Relaxed point defects in GaTaO4 (Pnc2)

Each is one defect in a periodic cell, named by the atoms that it adds and removes. Nearby atoms may have rearranged, and its site needn't be the most stable one. Unless it was free, the lattice is the bulk crystal's, which may come from another functional.

Ti in place of one Ga atom (Ga15O64Ta16Ti, charge +1), loosely relaxed in r2SCAN:
96
Lattice="0 9.2737 -5.5755 0 9.2737 5.5755 9.8709 0 -5.5755" pbc="T T T"
O 9.007 8.222 -9.601
Ta 7.394 9.271 -9.172
Ga 9.865 11.598 -8.356
O 8.248 5.918 -8.054
O 8.243 10.549 -8.055
O 6.558 7.999 -8.049
O 9.004 3.373 -6.826
O 5.81 5.891 -6.819
O 4.05 8.024 -6.821
O 8.997 8.018 -6.816
O 5.801 10.532 -6.826
O 8.986 12.666 -6.823
Ta 7.403 6.955 -6.387
Ta 7.397 11.596 -6.395
Ga 4.932 9.279 -5.594
Ga 4.937 13.913 -5.557
Ga 9.869 13.914 -5.593
O 8.262 1.054 -5.258
O 6.562 3.599 -5.264
O 3.308 5.676 -5.264
O 8.252 5.676 -5.266
O 1.609 8.222 -5.259
O 6.555 8.236 -5.269
O 3.295 10.31 -5.273
O 8.246 10.319 -5.269
O 6.561 12.875 -5.263
O 8.25 14.968 -5.269
O 4.056 3.57 -4.028
O 8.997 3.568 -4.032
O 5.816 5.706 -4.028
O 4.057 8.209 -4.037
O 8.994 8.21 -4.018
O 0.862 10.325 -4.026
O 5.802 10.347 -4.035
O 4.06 12.842 -4.031
O 8.991 12.856 -4.043
O 5.812 14.981 -4.031
Ta 2.46 4.636 -3.606
Ta 7.412 4.641 -3.605
Ta 2.479 9.277 -3.596
Ta 7.395 9.283 -3.618
Ta 2.468 13.905 -3.605
Ta 7.404 13.917 -3.604
Ga 4.941 2.315 -2.814
Ga 0.006 6.949 -2.781
Ga 4.932 6.96 -2.811
Ga 4.934 11.594 -2.796
Ga 9.858 11.606 -2.831
Ga 4.937 16.227 -2.795
O 3.3 1.276 -2.478
O 1.617 3.346 -2.474
O 6.558 3.366 -2.481
O 3.314 5.909 -2.481
O 8.255 5.93 -2.473
O 1.628 7.998 -2.48
O 6.572 7.999 -2.477
O 3.313 10.55 -2.474
O 8.253 10.549 -2.48
O 1.623 12.63 -2.48
O 6.563 12.639 -2.472
O 3.308 15.183 -2.472
O 0.867 15.175 -1.252
O 0.863 1.224 -1.199
O 4.07 3.39 -1.232
O 0.886 5.881 -1.249
O 5.803 5.886 -1.233
O 4.069 8.014 -1.25
O 9.01 8.052 -1.197
O 0.874 10.53 -1.241
O 5.822 10.524 -1.247
O 4.062 12.656 -1.243
Ta 2.504 2.35 -0.828
Ta 7.371 6.929 -0.827
Ta 2.474 6.952 -0.82
Ta 2.468 11.593 -0.813
Ta 7.394 11.61 -0.83
Ta 2.477 16.212 -0.831
Ga 0.002 4.635 -0.017
Ga 0 9.275 -0.009
Ga 4.941 9.268 -0.019
Ga 4.936 13.911 -0.007
O 1.62 3.58 0.306
O 3.31 5.674 0.313
O 1.624 8.229 0.305
O 6.575 8.238 0.302
O 3.317 10.311 0.307
O 1.619 12.872 0.308
O 0.882 5.693 1.53
O 4.069 8.202 1.542
O 5.814 10.339 1.537
O 0.875 14.981 1.541
O 0.877 10.339 1.557
Ta 2.477 9.265 1.957
Ga 0.014 6.941 2.742
O 1.618 7.999 3.095
Ti 0.001 9.277 5.548

Ti in place of one Ga atom (Ga15O64Ta16Ti, charge -1, atomic moments summing to 1.7 μB), loosely relaxed in r2SCAN:
96
Lattice="0 9.2737 -5.5755 0 9.2737 5.5755 9.8709 0 -5.5755" pbc="T T T"
O 9.006 8.163 -9.55
Ta 7.432 9.283 -9.208
Ga 9.854 11.629 -8.337
O 6.569 8 -8.06
O 8.246 5.901 -8.045
O 8.243 10.547 -8.042
O 9.006 3.395 -6.823
O 4.077 8.024 -6.822
O 9.003 8.016 -6.797
O 5.802 10.526 -6.797
O 8.99 12.66 -6.809
Ta 7.397 6.964 -6.408
Ta 7.391 11.579 -6.395
Ga 9.867 4.636 -5.587
Ga 4.93 9.262 -5.565
Ti 0.004 9.275 -5.533
O 6.551 3.6 -5.279
O 3.322 5.673 -5.28
O 8.241 5.682 -5.274
O 6.568 8.233 -5.262
O 3.306 10.318 -5.27
O 8.249 10.316 -5.26
O 6.558 12.87 -5.273
O 8.246 14.946 -5.268
O 8.151 1.098 -5.231
O 1.72 8.174 -5.237
O 4.07 3.569 -4.038
O 8.997 3.584 -4.026
O 5.804 5.707 -4.04
O 4.096 8.234 -4
O 8.999 8.208 -4.02
O 5.822 10.348 -4.031
O 0.86 10.391 -3.972
O 4.059 12.838 -4.045
O 9 12.842 -4.03
O 5.812 14.983 -4.044
Ta 2.479 4.645 -3.63
Ta 7.391 4.631 -3.626
Ta 2.433 9.267 -3.64
Ta 7.407 9.271 -3.604
Ta 2.462 13.906 -3.622
Ta 7.41 13.917 -3.622
Ga 4.938 2.314 -2.808
Ga 0.015 6.925 -2.763
Ga 9.861 6.939 -2.794
Ga 4.932 6.962 -2.808
Ga 4.922 11.582 -2.805
Ga 4.949 16.24 -2.805
O 3.319 1.279 -2.48
O 1.644 3.376 -2.491
O 6.564 3.35 -2.485
O 3.307 5.923 -2.485
O 8.231 5.9 -2.49
O 1.628 8.001 -2.47
O 6.554 7.995 -2.48
O 3.302 10.548 -2.486
O 8.26 10.549 -2.481
O 1.626 12.648 -2.47
O 6.544 12.642 -2.502
O 3.329 15.179 -2.502
O 0.899 1.289 -1.258
O 4.077 3.395 -1.257
O 5.796 5.879 -1.259
O 8.976 7.987 -1.255
O 5.807 15.162 -1.25
O 0.879 5.889 -1.234
O 4.07 8.02 -1.222
O 0.867 10.532 -1.22
O 5.796 10.522 -1.246
O 4.066 12.658 -1.25
O 0.866 15.153 -1.249
Ta 7.392 11.604 -0.856
Ta 2.481 16.215 -0.858
Ta 2.481 2.33 -0.834
Ta 7.392 6.947 -0.833
Ta 2.479 6.969 -0.822
Ta 2.473 11.583 -0.836
Ga 4.936 4.639 -0.017
Ga 0 9.274 -0.002
Ga 4.94 9.283 0.008
Ga 0.004 13.912 -0.012
Ga 4.937 13.91 -0.023
O 1.624 3.602 0.306
O 3.312 5.679 0.302
O 1.621 8.233 0.313
O 6.564 8.231 0.306
O 3.303 10.315 0.313
O 1.63 12.866 0.299
O 0.871 5.707 1.543
O 4.051 8.201 1.544
O 0.874 14.967 1.55
O 0.874 10.341 1.556
O 5.775 10.314 1.575
Ta 2.466 9.28 1.97
Ga 0.013 11.609 2.782
O 1.615 7.998 3.091

Ti in place of one Ga atom (Ga15O64Ta16Ti, atomic moments summing to 0.9 μB), loosely relaxed in r2SCAN:
96
Lattice="0 9.2737 -5.5755 0 9.2737 5.5755 9.8709 0 -5.5755" pbc="T T T"
O 9.003 8.209 -9.601
Ta 7.399 9.278 -9.196
Ga 9.86 11.605 -8.356
O 8.245 5.913 -8.059
O 6.563 8 -8.062
O 8.238 10.545 -8.056
O 9.003 3.381 -6.83
O 4.061 8.018 -6.821
O 8.997 8.017 -6.818
O 5.796 10.527 -6.819
O 8.985 12.656 -6.822
Ta 7.402 6.958 -6.399
Ta 7.39 11.585 -6.397
Ga 9.864 4.632 -5.593
Ga 4.931 9.269 -5.581
Ga 9.867 9.274 -5.584
Ga 9.865 13.909 -5.592
O 8.195 1.061 -5.266
O 6.549 3.595 -5.274
O 3.309 5.673 -5.274
O 8.241 5.676 -5.274
O 6.559 8.232 -5.271
O 3.304 10.315 -5.27
O 8.243 10.315 -5.27
O 6.556 12.868 -5.272
O 8.241 14.948 -5.271
O 1.683 8.189 -5.234
O 4.056 3.568 -4.034
O 8.993 3.573 -4.034
O 5.804 5.7 -4.041
O 4.082 8.223 -4.014
O 8.99 8.206 -4.034
O 5.814 10.347 -4.04
O 0.884 10.363 -3.996
O 4.054 12.839 -4.042
O 8.993 12.847 -4.039
O 5.808 14.978 -4.037
Ta 2.464 4.64 -3.62
Ta 7.394 4.629 -3.619
Ta 2.461 9.265 -3.61
Ta 7.399 9.275 -3.608
Ta 2.465 13.909 -3.612
Ta 7.403 13.915 -3.616
Ga 4.934 2.314 -2.812
Ga 0.001 6.947 -2.787
Ga 9.864 6.946 -2.81
Ga 4.931 6.951 -2.804
Ga 4.928 11.589 -2.806
Ga 9.868 11.607 -2.81
Ga 4.94 16.23 -2.802
O 3.304 1.278 -2.479
O 1.627 3.362 -2.482
O 6.556 3.353 -2.486
O 3.303 5.912 -2.484
O 8.238 5.904 -2.492
O 1.62 7.997 -2.473
O 6.552 7.994 -2.487
O 3.31 10.549 -2.478
O 8.256 10.546 -2.482
O 1.624 12.638 -2.476
O 6.556 12.635 -2.49
O 3.319 15.179 -2.49
O 5.799 5.883 -1.256
O 8.982 7.991 -1.255
O 5.801 10.519 -1.253
O 0.873 15.152 -1.254
O 5.81 15.165 -1.252
O 0.891 1.26 -1.229
O 4.07 3.392 -1.246
O 0.872 5.885 -1.244
O 4.056 8.014 -1.238
O 0.87 10.531 -1.231
O 4.06 12.659 -1.247
Ta 2.495 2.344 -0.823
Ta 7.394 6.948 -0.837
Ta 2.465 6.955 -0.82
Ta 2.468 11.59 -0.825
Ta 7.388 11.601 -0.84
Ta 2.469 16.215 -0.841
Ti 0.018 0.02 -0.002
Ga 4.94 4.648 -0.006
Ga 4.933 9.27 -0.018
Ga 4.933 13.912 -0.019
O 1.62 3.593 0.304
O 3.307 5.675 0.305
O 1.618 8.23 0.309
O 6.561 8.23 0.301
O 3.306 10.311 0.308
O 1.618 12.868 0.303
O 0.873 5.699 1.537
O 4.059 8.203 1.543
O 5.793 10.33 1.548
O 0.868 14.973 1.544
O 0.871 10.338 1.556
Ta 2.468 9.272 1.963
O 1.62 7.994 3.091
